Relaxed point defects in HfCu2I6 (P-3)

Each is one defect in a periodic cell, named by the atoms that it adds and removes. Nearby atoms may have rearranged, and its site needn't be the most stable one. Unless it was free, the lattice is the bulk crystal's, which may come from another functional.

One I vacancy (Cu12Hf6I35, charge +1), loosely relaxed in r2SCAN+rVV10:
53
Lattice="0 -12.421 0 -10.7569 -6.2105 0 0 0 -13.6541" pbc="T T T"
Hf -7.331 -12.44 -13.65
Hf -3.585 -6.149 -13.602
Cu -5.771 -10.082 -13.015
Cu -3.416 -2.033 -12.338
Cu -0.105 -8.239 -12.178
I -8.338 -14.49 -11.984
I -4.928 -12.418 -11.982
I -8.212 -10.336 -12.021
I -4.766 -4.15 -11.951
I -0.934 -1.958 -12.007
I -1.166 -10.524 -11.931
I -1.293 -6.047 -11.929
I -4.617 -8.163 -11.849
I -9.451 -12.437 -8.551
I -9.664 -16.564 -8.505
I -5.954 -14.36 -8.536
I -2.271 -12.492 -8.502
I -6.061 -10.346 -8.498
I -9.497 -8.127 -8.512
I -2.339 -8.149 -8.459
I -5.849 -6.249 -8.482
I -2.494 -4.129 -8.443
Cu -7.168 -16.544 -8.23
Cu -10.744 -10.299 -8.245
Cu -3.559 -10.348 -8.24
Hf -7.174 -12.408 -6.867
Hf -10.733 -18.609 -6.817
Hf -3.577 -6.189 -6.787
Cu -0.003 -8.259 -5.362
Cu -7.165 -8.25 -5.35
Cu -3.553 -2.081 -5.35
I -8.253 -14.438 -5.178
I -4.869 -12.353 -5.206
I -8.387 -10.451 -5.171
I -1.215 -10.45 -5.132
I -4.66 -8.246 -5.119
I -8.459 -6.107 -5.109
I -1.291 -6.118 -5.1
I -4.815 -4.242 -5.105
I -1.048 -2.037 -5.135
I -2.608 -12.412 -1.863
I -6.233 -10.412 -1.873
I -6.09 -14.373 -1.693
I -9.58 -12.396 -1.653
I -2.567 -4.138 -1.675
I -2.411 -8.147 -1.618
I -9.605 -8.026 -1.602
I -9.739 -16.589 -1.543
I -5.918 -6.3 -1.543
Cu -7.217 -4.169 -1.372
Cu -0.067 -4.001 -1.397
Cu -3.804 -10.202 -1.186
Hf -0.464 -12.378 -0.269

One I vacancy (Cu12Hf6I35, charge -1), loosely relaxed in r2SCAN+rVV10:
53
Lattice="0 -12.421 0 -10.7569 -6.2105 0 0 0 -13.6541" pbc="T T T"
Hf -7.238 -12.387 -13.585
Hf -10.426 -6.355 -13.596
Hf -3.74 -6.312 -13.609
Cu -8.108 -6.828 -12.688
Cu -3.472 -14.377 -12.28
Cu -10.7 -14.561 -12.184
I -5.395 -7.919 -12.05
I -8.19 -14.556 -11.963
I -4.825 -12.267 -12.014
I -8.43 -10.51 -12.003
I -4.737 -4.157 -12
I -0.969 -2.135 -12.011
I -0.92 -10.662 -11.876
I -1.428 -6.328 -11.933
I -9.473 -8.091 -8.605
I -9.611 -16.562 -8.47
I -5.876 -14.332 -8.517
I -9.424 -12.495 -8.486
I -2.242 -12.48 -8.512
I -6.089 -10.349 -8.491
I -2.381 -8.18 -8.506
I -5.833 -6.23 -8.454
I -2.409 -4.197 -8.482
Cu -10.649 -10.303 -8.301
Cu -7.111 -16.5 -8.21
Cu -3.592 -10.375 -8.219
Hf -7.12 -12.41 -6.83
Hf -10.697 -6.208 -6.846
Hf -3.531 -6.204 -6.81
Cu -10.689 -14.542 -5.353
Cu -3.49 -2.038 -5.356
Cu -7.127 -8.274 -5.349
I -8.186 -14.465 -5.156
I -8.357 -10.468 -5.151
I -0.989 -2.085 -5.231
I -4.837 -12.346 -5.131
I -1.168 -10.51 -5.134
I -4.625 -8.251 -5.143
I -1.265 -6.203 -5.102
I -8.424 -6.135 -5.143
I -4.723 -4.232 -5.14
I -9.512 -8.314 -1.807
I -5.895 -6.253 -1.814
I -2.193 -12.625 -1.686
I -6.144 -10.432 -1.681
I -9.67 -16.635 -1.644
I -5.97 -14.385 -1.599
I -9.514 -12.615 -1.642
I -2.538 -4.295 -1.617
I -2.516 -8.347 -1.479
Cu -0.031 -4.24 -1.472
Cu -3.658 -10.644 -1.381
Cu -7.194 -4.163 -1.271

One I vacancy (Cu12Hf6I35, atomic moments summing to 0.7 μB), loosely relaxed in r2SCAN+rVV10:
53
Lattice="0 -12.421 0 -10.7569 -6.2105 0 0 0 -13.6541" pbc="T T T"
Hf -7.307 -12.443 -13.651
Hf -3.583 -6.143 -13.601
Cu -5.769 -10.089 -13.013
Cu -3.412 -2.08 -12.329
Cu -0.108 -8.25 -12.191
I -8.332 -14.462 -11.96
I -4.897 -12.431 -11.996
I -8.221 -10.307 -12.043
I -0.937 -1.978 -11.986
I -1.191 -10.513 -11.911
I -1.283 -6.043 -11.932
I -4.8 -4.169 -11.948
I -4.618 -8.179 -11.841
I -9.45 -12.434 -8.555
I -9.663 -16.568 -8.503
I -5.952 -14.358 -8.537
I -2.264 -12.492 -8.493
I -6.061 -10.351 -8.507
I -9.494 -8.12 -8.505
I -2.338 -8.143 -8.457
I -5.845 -6.247 -8.481
I -2.497 -4.129 -8.445
Cu -10.744 -10.294 -8.276
Cu -3.556 -10.346 -8.278
Cu -7.166 -16.543 -8.24
Hf -7.175 -12.406 -6.867
Hf -10.737 -18.606 -6.808
Hf -3.575 -6.187 -6.785
Cu -0.007 -8.255 -5.359
Cu -7.165 -8.246 -5.356
Cu -3.556 -2.08 -5.341
I -8.256 -14.437 -5.176
I -4.873 -12.354 -5.201
I -8.392 -10.444 -5.182
I -1.211 -10.449 -5.124
I -4.66 -8.241 -5.121
I -8.465 -6.106 -5.102
I -1.298 -6.116 -5.092
I -4.815 -4.244 -5.103
I -1.05 -2.033 -5.134
I -2.634 -12.435 -1.867
I -6.228 -10.398 -1.881
I -6.088 -14.4 -1.687
I -9.561 -12.4 -1.667
I -2.564 -4.11 -1.666
I -2.394 -8.161 -1.589
I -9.605 -8.033 -1.623
I -5.915 -6.32 -1.554
I -9.758 -16.5 -1.511
Cu -7.241 -4.198 -1.422
Cu -0.059 -4.008 -1.367
Cu -3.801 -10.208 -1.178
Hf -0.449 -12.371 -0.272

One I vacancy (Cu12Hf6I35, charge +1), loosely relaxed in HSE06:
53
Lattice="0 -12.421 0 -10.7569 -6.2105 0 0 0 -13.6541" pbc="T T T"
Hf -7.342 -12.457 -13.646
Hf -3.589 -6.145 -13.596
Cu -5.822 -10.018 -12.97
Cu -3.449 -2.063 -12.351
Cu -0.094 -8.21 -12.328
I -8.318 -14.504 -12.003
I -4.949 -12.406 -12.001
I -8.259 -10.388 -12.014
I -0.946 -1.933 -11.995
I -1.114 -10.533 -11.939
I -1.301 -6.025 -11.937
I -4.796 -4.186 -11.939
I -4.594 -8.144 -11.825
I -9.666 -16.589 -8.503
I -5.962 -14.345 -8.532
I -2.257 -12.472 -8.489
I -9.439 -12.447 -8.543
I -6.084 -10.358 -8.499
I -9.519 -8.111 -8.518
I -5.839 -6.271 -8.476
I -2.335 -8.123 -8.446
I -2.516 -4.141 -8.441
Cu -10.754 -10.304 -8.145
Cu -3.572 -10.324 -8.141
Cu -7.157 -4.132 -8.146
Hf -7.173 -12.405 -6.868
Hf -10.731 -18.606 -6.827
Hf -3.58 -6.188 -6.791
Cu -10.749 -14.443 -5.511
Cu -7.151 -8.257 -5.509
Cu -3.559 -2.078 -5.513
I -8.233 -14.431 -5.201
I -4.877 -12.34 -5.216
I -8.381 -10.463 -5.187
I -1.185 -10.453 -5.16
I -1.044 -2.012 -5.162
I -4.641 -8.231 -5.14
I -8.47 -6.115 -5.138
I -1.31 -6.102 -5.109
I -4.807 -4.258 -5.124
I -2.603 -12.392 -1.848
I -6.204 -10.458 -1.832
I -6.086 -14.363 -1.684
I -9.569 -12.431 -1.682
I -2.403 -8.117 -1.598
I -9.599 -8.026 -1.571
I -2.584 -4.126 -1.646
I -9.728 -16.623 -1.538
I -5.909 -6.335 -1.532
Cu -7.188 -4.184 -1.298
Cu -0.069 -4.032 -1.321
Cu -3.794 -10.155 -1.012
Hf -0.455 -12.38 -0.264

One I vacancy (Cu12Hf6I35, atomic moments summing to 0.7 μB), loosely relaxed in HSE06:
53
Lattice="0 -12.421 0 -10.7569 -6.2105 0 0 0 -13.6541" pbc="T T T"
Hf -7.319 -12.459 -13.644
Hf -3.583 -6.134 -13.6
Cu -5.798 -10.023 -12.963
Cu -0.107 -8.28 -12.34
Cu -3.426 -2.099 -12.34
I -8.315 -14.439 -11.953
I -4.91 -12.418 -12.029
I -8.246 -10.36 -12.04
I -1.281 -6.045 -11.968
I -0.946 -1.984 -11.996
I -1.197 -10.533 -11.922
I -4.819 -4.195 -11.947
I -4.598 -8.134 -11.82
I -9.67 -16.593 -8.519
I -5.964 -14.34 -8.535
I -2.258 -12.477 -8.483
I -9.442 -12.435 -8.543
I -6.079 -10.363 -8.511
I -9.516 -8.1 -8.518
I -5.842 -6.265 -8.466
I -2.336 -8.118 -8.448
I -2.517 -4.145 -8.448
Cu -10.754 -10.289 -8.155
Cu -7.165 -16.547 -8.147
Cu -3.566 -10.325 -8.15
Hf -7.174 -12.398 -6.873
Hf -10.736 -18.6 -6.827
Hf -3.575 -6.187 -6.792
Cu -10.748 -14.44 -5.506
Cu -7.16 -8.24 -5.503
Cu -3.553 -2.073 -5.508
I -8.231 -14.424 -5.206
I -4.883 -12.34 -5.218
I -8.375 -10.458 -5.192
I -1.185 -10.447 -5.163
I -1.038 -2.016 -5.171
I -4.646 -8.225 -5.142
I -8.482 -6.103 -5.13
I -1.312 -6.101 -5.102
I -4.803 -4.255 -5.126
I -2.608 -12.437 -1.91
I -6.192 -10.448 -1.827
I -6.08 -14.383 -1.653
I -9.554 -12.434 -1.663
I -2.437 -8.136 -1.581
I -9.589 -8.027 -1.602
I -2.563 -4.138 -1.644
I -9.77 -16.485 -1.459
I -5.914 -6.323 -1.526
Cu -7.257 -4.199 -1.32
Cu -0.035 -4.013 -1.291
Cu -3.75 -10.248 -1.015
Hf -0.45 -12.376 -0.271

One I vacancy (Cu12Hf6I35, charge -1), loosely relaxed in HSE06:
53
Lattice="0 -12.421 0 -10.7569 -6.2105 0 0 0 -13.6541" pbc="T T T"
Hf -7.199 -12.501 -13.542
Cu -7.885 -6.643 -12.952
Cu -3.194 -1.918 -12.361
Cu -10.711 -14.424 -12.329
I -5.569 -7.783 -12.13
I -0.666 -1.976 -12.11
I -4.769 -12.342 -12.025
I -0.909 -10.573 -12.015
I -4.603 -4.051 -11.959
I -8.312 -10.613 -11.9
I -1.525 -6.284 -11.939
I -8.221 -14.574 -11.83
I -2.186 -12.56 -8.594
I -9.428 -8.164 -8.558
I -9.622 -16.633 -8.536
I -5.869 -14.358 -8.473
I -6.045 -10.417 -8.452
I -2.387 -8.191 -8.499
I -5.79 -6.261 -8.453
I -2.4 -4.235 -8.451
I -9.386 -12.551 -8.449
Cu -10.639 -10.364 -8.161
Cu -3.523 -10.441 -8.147
Cu -7.12 -4.121 -8.145
Hf -10.688 -6.252 -6.886
Hf -7.105 -12.448 -6.798
Hf -3.52 -6.232 -6.786
Cu -10.679 -14.564 -5.509
Cu -7.144 -8.294 -5.49
Cu -3.463 -2.049 -5.498
I -1.225 -10.533 -5.277
I -8.44 -6.125 -5.195
I -4.69 -4.255 -5.156
I -0.95 -2.081 -5.224
I -8.174 -14.486 -5.139
I -4.859 -12.396 -5.079
I -8.33 -10.513 -5.126
I -4.635 -8.237 -5.12
I -1.266 -6.23 -5.087
I -9.925 -16.458 -1.997
I -5.886 -6.031 -1.86
I -9.356 -8.21 -1.771
I -2.192 -12.686 -1.696
I -6.118 -10.582 -1.662
I -2.503 -4.242 -1.65
I -9.544 -12.508 -1.507
I -6.299 -14.653 -1.424
I -2.607 -8.296 -1.445
Cu -3.608 -10.654 -1.298
Cu 0 -4.062 -1.29
Cu -7.931 -4.591 -0.524
Hf -10.394 -6.086 -0.181
Hf -3.822 -6.186 -0.012
